Relaxed point defects in Sc3SbTe2 (Immm)

Each is one defect in a periodic cell, named by the atoms that it adds and removes. Nearby atoms may have rearranged, and its site needn't be the most stable one. Unless it was free, the lattice is the bulk crystal's, which may come from another functional.

One interstitial Se atom (Sb12Sc36SeTe24), relaxed in r2SCAN+rVV10 with the lattice free:
73
Lattice="-0.0098 11.6895 0.0107 12.6508 5.8341 0.0835 -0.0819 5.8335 -12.5494" pbc="T T T"
Sb 4.081 14.581 -12.489
Sb 12.558 14.381 -12.41
Sc 2.066 8.827 -10.556
Sc 1.826 14.855 -10.618
Sc 10.538 20.708 -10.568
Sc 6.242 8.783 -10.544
Se 12.505 10.723 -10.488
Sc 6.22 14.631 -10.536
Sc 10.389 14.694 -10.523
Te 6.115 11.697 -10.396
Te 2.001 11.766 -10.409
Te 9.757 11.9 -10.44
Te 6.367 17.542 -10.374
Te 10.511 17.623 -10.354
Te 2.638 6.009 -10.208
Te 8.412 8.748 -8.375
Te 12.583 14.424 -8.367
Te 4.141 14.593 -8.364
Te 4.216 8.764 -8.328
Te 8.327 14.607 -8.323
Sc -0.024 11.478 -8.206
Sc 4.146 11.669 -8.179
Te 0.005 14.38 -8.169
Sc 8.424 17.506 -8.157
Sc 0.236 5.698 -8.138
Sc 8.259 11.663 -8.077
Sc 4.389 5.818 -8.049
Sc 2.062 8.725 -6.286
Sb 10.556 11.633 -6.294
Sb 2.179 5.799 -6.16
Sc 10.464 8.725 -6.178
Sc 6.341 8.764 -6.22
Sb 2.063 11.629 -6.222
Sb 6.222 11.678 -6.163
Sc 2.142 14.555 -6.168
Sc 6.262 14.601 -6.213
Sc 10.491 14.557 -6.24
Sb 10.516 17.476 -6.188
Sb 6.386 17.527 -6.136
Sc 8.456 11.635 -4.296
Sc 4.234 5.792 -4.233
Te -0.034 8.701 -4.191
Te 4.2 8.721 -4.153
Sc 4.151 11.635 -4.234
Sc 12.598 11.613 -4.217
Sc 8.427 17.474 -4.214
Sc 12.601 17.452 -4.195
Te -0.02 2.859 -4.135
Te 8.407 8.724 -4.06
Te 8.391 14.55 -4.129
Te 4.205 14.557 -4.062
Te 2.079 5.787 -2.143
Te 6.222 5.838 -2.133
Te 2.147 11.647 -2.129
Te 10.52 11.633 -2.095
Te 6.366 11.678 -2.113
Te 10.403 17.501 -2.124
Sc 2.149 8.72 -2
Sc 10.459 14.563 -1.98
Sc 2.094 2.885 -1.913
Sc 10.552 8.74 -1.873
Sc 6.255 8.763 -1.938
Sc 6.327 14.601 -1.934
Sc 12.547 17.344 -0.343
Sc 8.206 5.815 -0.102
Sb 12.609 14.327 -0.142
Sb 4.238 2.901 0.015
Sc 4.138 5.802 0.004
Sb 8.373 8.767 0.013
Sc 12.64 11.449 0.026
Sc 4.321 11.664 -0.007
Sc 8.478 11.663 0.026
Sb 8.428 14.589 0.056
